Relaxed structures: Pm-3m Ca3SnO(110) on I-42d CuInSe2(110)

3 cells of Ca3SnO(110) on 2 of CuInSe2(110), with [1-11] along [1-10]; the film is strained by −1.4% and −1.8% in the plane and +0.9% along its normal. The learned potential PET-MAD placed the film on the substrate, for up to three pairs of terminations. DFT then relaxed up to 6 Å on each side of the interface, with the rest of the substrate held and the rest of the film rigid, and the same atoms of each slab alone.

The interface (63 Ca, 22 Cu, 22 In, 21 O, 44 Se and 21 Sn atoms), relaxed in r2SCAN+rVV10:
193
Lattice="4.7131 6.689 0 -9.4933 6.689 0 0 0 60.48" pbc="T T F"
Se -6.941 7.616 7.358
Se 0.162 7.616 7.358
Se -2.388 4.078 7.525
Se -4.778 10.767 7.525
In -9.012 6.515 8.229
In -1.908 6.515 8.229
Cu -6.826 9.763 8.246
Cu 0.277 9.763 8.246
Cu -6.184 6.815 9.467
Cu 0.919 6.815 9.467
Se -5.91 4.343 9.57
Se 1.193 4.343 9.57
In -1.187 3.265 9.671
In -3.577 9.954 9.671
Se -3.761 7.378 9.802
Se 3.342 7.378 9.802
Se -7.209 7.451 11.57
Se -0.106 7.451 11.57
In -4.744 3.377 11.694
In 2.359 3.377 11.694
Cu -2.399 6.683 11.677
Cu 4.705 6.683 11.677
Se -2.302 4.273 11.828
Se -4.692 10.962 11.828
Se -1.115 0.937 13.618
Se -3.506 7.626 13.618
Cu -1.195 3.345 13.742
In -5.942 6.689 13.742
In 1.161 6.689 13.742
Cu -3.585 10.034 13.742
Se 1.099 4.08 13.866
Se -1.291 10.769 13.866
Se -2.453 4.08 15.664
Se -4.843 10.769 15.664
In 0 0 15.788
Cu -4.747 3.344 15.788
Cu 2.357 3.344 15.788
In -2.39 6.689 15.788
Se -7.057 7.626 15.911
Se 0.046 7.626 15.911
Se -5.862 4.282 17.71
Se 1.241 4.282 17.71
In -1.195 3.345 17.833
Cu -5.942 6.689 17.833
Cu 1.161 6.689 17.833
In -3.585 10.034 17.833
Se -3.648 7.424 17.957
Se 3.455 7.424 17.957
Se -7.199 7.424 19.755
Se -0.096 7.424 19.755
Cu 0 0 19.879
In -4.747 3.344 19.879
In 2.357 3.344 19.879
Cu -2.39 6.689 19.879
Se -2.31 4.282 20.003
Se -4.701 10.971 20.003
Se -1.115 0.937 21.801
Se -3.506 7.626 21.801
Cu -1.195 3.345 21.925
In -5.942 6.689 21.925
In 1.161 6.689 21.925
Cu -3.585 10.034 21.925
Se 1.099 4.08 22.048
Se -1.291 10.769 22.048
Se -5.008 10.775 23.708
Se -2.452 4.009 23.772
In -2.343 6.581 23.886
Cu -0.017 9.977 23.947
In 4.649 6.67 23.985
Se 0.061 7.582 24.14
Se -7.14 7.678 24.089
Cu 2.18 3.417 24.151
In -3.31 9.985 25.464
In -1.16 3.316 25.944
Se -5.697 4.285 25.918
Se -3.7 7.438 25.949
Cu -6.054 6.657 25.967
Se 1.284 4.303 26.253
Cu 0.655 6.607 26.282
Se 3.54 7.396 26.267
Cu -8.463 6.712 26.894
Cu -2.016 6.462 27.297
Se -4.195 11.033 27.685
Se -2.498 4.21 27.963
Se -6.65 7.623 28.184
Se -0.296 7.794 28.158
In -6.606 10.315 28.544
In -1.519 10.426 28.621
Ca -0.004 5.101 29.193
Ca -4.179 6.303 29.605
Ca -8.952 6.393 29.77
Ca 1.899 8.572 30.072
Sn 2.759 4.875 31.111
Ca -1.735 8.03 31.105
Ca -6.528 8.131 31.192
O 0.758 1.191 31.344
Sn -6.513 4.775 31.329
O -4.163 7.895 31.254
Sn -1.955 4.777 31.486
O 0.416 8.108 31.516
Ca 0.299 2.955 32.656
Ca -4.147 9.695 32.751
Ca 0.552 6.396 32.905
Ca -4.137 3.023 32.989
Ca -9.047 6.432 33.001
Ca -4.15 6.391 33.008
Ca 2.85 4.564 34.622
Sn -6.581 7.978 34.607
O -4.249 11.318 34.6
O 0.531 4.635 34.669
O -4.223 4.664 34.735
Ca -1.814 4.665 34.702
Sn -1.862 8.028 34.7
Sn 2.881 7.952 34.733
Ca -1.869 11.315 34.684
Ca 0.527 2.953 36.353
Ca -4.22 6.298 36.353
Ca 0.515 6.298 36.353
Ca -4.231 9.642 36.353
Ca 0.504 9.642 36.353
Ca -4.243 12.987 36.353
O 0.532 1.281 38.068
Sn -1.847 4.625 38.068
Sn 2.889 4.625 38.068
Ca -6.593 7.97 38.068
O -4.226 7.97 38.068
Ca -1.858 7.97 38.068
O 0.51 7.97 38.068
Ca 2.877 7.97 38.068
Sn -1.869 11.315 38.068
Ca 0.527 2.953 39.783
Ca -4.22 6.298 39.783
Ca 0.515 6.298 39.783
Ca -4.231 9.642 39.783
Ca 0.504 9.642 39.783
Ca -4.243 12.987 39.783
O -4.215 4.625 41.498
Ca -1.847 4.625 41.498
O 0.521 4.625 41.498
Ca 2.889 4.625 41.498
Sn -6.593 7.97 41.498
Sn -1.858 7.97 41.498
Sn 2.877 7.97 41.498
O -4.237 11.314 41.498
Ca -1.869 11.315 41.498
Ca 0.527 2.953 43.212
Ca -4.22 6.298 43.212
Ca 0.515 6.298 43.212
Ca -4.231 9.642 43.212
Ca 0.504 9.642 43.212
Ca -4.243 12.987 43.212
O 0.532 1.281 44.927
Sn -1.847 4.625 44.927
Sn 2.889 4.625 44.927
Ca -6.593 7.97 44.927
O -4.226 7.97 44.927
Ca -1.858 7.97 44.927
O 0.51 7.97 44.927
Ca 2.877 7.97 44.927
Sn -1.869 11.315 44.927
Ca 0.527 2.953 46.642
Ca -4.22 6.298 46.642
Ca 0.515 6.298 46.642
Ca -4.231 9.642 46.642
Ca 0.504 9.642 46.642
Ca -4.243 12.987 46.642
Sn -1.836 1.313 48.325
O -4.215 4.627 48.315
Ca -1.848 4.598 48.346
O 0.52 4.627 48.315
Ca 2.887 4.598 48.346
Sn -6.594 8.002 48.325
Sn -1.859 8.002 48.325
O -4.237 11.316 48.315
Ca -1.871 11.287 48.346
Ca -8.957 6.374 49.931
Ca -4.221 6.374 49.931
Ca 0.514 6.374 49.931
Ca -4.211 3.016 50.23
Ca 0.525 3.016 50.23
Ca -4.233 9.705 50.23
Sn -6.588 4.68 51.702
Sn -1.852 4.681 51.702
Sn 2.883 4.68 51.702
O 0.531 1.092 51.771
Ca -1.837 1.391 51.845
O -4.227 7.781 51.771
O 0.509 7.781 51.771
Ca -6.595 8.081 51.845
Ca -1.86 8.081 51.845
Ca -4.223 5.948 53.134
Ca 0.513 5.948 53.134
Ca -4.245 12.637 53.134

The strained slab of Pm-3m Ca3SnO(110) alone (63 Ca, 21 O and 21 Sn atoms), relaxed in r2SCAN+rVV10:
105
Lattice="4.7131 6.689 0 -9.4933 6.689 0 0 0 38.4" pbc="T T F"
Ca -4.211 5.932 7.584
Ca 0.524 5.934 7.584
Ca -4.234 12.623 7.584
O 0.543 1.075 8.945
Ca -1.826 1.384 8.882
O -4.214 7.763 8.944
O 0.52 7.764 8.945
Ca -6.582 8.073 8.882
Ca -1.849 8.074 8.881
Sn -6.576 4.676 9.017
Sn -1.841 4.676 9.017
Sn 2.895 4.676 9.016
Ca -4.2 3.002 10.485
Ca 0.536 3.002 10.483
Ca -4.222 9.691 10.486
Ca -8.946 6.374 10.768
Ca -4.209 6.373 10.768
Ca 0.525 6.373 10.768
Sn -1.824 1.323 12.349
Sn -6.582 8.013 12.348
Sn -1.847 8.013 12.349
O -4.204 4.63 12.375
Ca -1.836 4.61 12.363
O 0.532 4.63 12.375
Ca 2.899 4.61 12.364
O -4.226 11.319 12.375
Ca -1.858 11.3 12.363
Ca -4.197 2.961 14.058
Ca 0.538 2.961 14.058
Ca -8.944 6.306 14.058
Ca -4.208 6.306 14.058
Ca 0.527 6.306 14.058
Ca -4.22 9.65 14.058
Ca -1.824 1.289 15.773
O 0.544 1.289 15.773
Sn -6.57 4.634 15.773
Sn -1.835 4.634 15.773
Sn 2.9 4.634 15.773
Ca -6.582 7.978 15.773
O -4.214 7.978 15.773
Ca -1.846 7.978 15.773
O 0.522 7.978 15.773
Ca -4.197 2.961 17.488
Ca 0.538 2.961 17.488
Ca -8.944 6.306 17.488
Ca -4.208 6.306 17.488
Ca 0.527 6.306 17.488
Ca -4.22 9.65 17.488
Sn -1.824 1.289 19.202
Ca -6.57 4.634 19.202
O -4.203 4.634 19.202
Ca -1.835 4.634 19.202
O 0.533 4.634 19.202
Ca 2.9 4.634 19.202
Sn -6.582 7.978 19.202
Sn -1.846 7.978 19.202
O -4.225 11.323 19.202
Ca -4.197 2.961 20.917
Ca 0.538 2.961 20.917
Ca -8.944 6.306 20.917
Ca -4.208 6.306 20.917
Ca 0.527 6.306 20.917
Ca -4.22 9.65 20.917
Ca -1.824 1.289 22.632
O 0.544 1.289 22.632
Sn -6.57 4.634 22.632
Sn -1.835 4.634 22.632
Sn 2.9 4.634 22.632
Ca -6.582 7.978 22.632
O -4.214 7.978 22.632
Ca -1.846 7.978 22.632
O 0.522 7.978 22.632
Ca -4.197 2.961 24.346
Ca 0.538 2.961 24.346
Ca -8.944 6.306 24.346
Ca -4.208 6.306 24.346
Ca 0.527 6.306 24.346
Ca -4.22 9.65 24.346
Sn -1.824 1.321 26.03
O -4.203 4.635 26.02
O 0.532 4.635 26.02
Sn -6.582 8.01 26.03
Sn -1.847 8.01 26.03
O -4.226 11.324 26.02
Ca -1.837 4.606 26.051
Ca 2.899 4.606 26.051
Ca -1.859 11.296 26.051
Ca -8.945 6.382 27.635
Ca -4.21 6.382 27.635
Ca 0.526 6.382 27.635
Ca -4.199 3.024 27.935
Ca 0.536 3.024 27.935
Ca -4.221 9.713 27.935
Sn -6.576 4.689 29.407
Sn -1.84 4.689 29.407
Sn 2.895 4.689 29.407
O 0.543 1.101 29.476
Ca -1.825 1.4 29.549
O -4.215 7.789 29.476
O 0.52 7.79 29.476
Ca -6.583 8.089 29.549
Ca -1.848 8.089 29.549
Ca -4.211 5.956 30.839
Ca 0.525 5.956 30.839
Ca -4.233 12.645 30.839
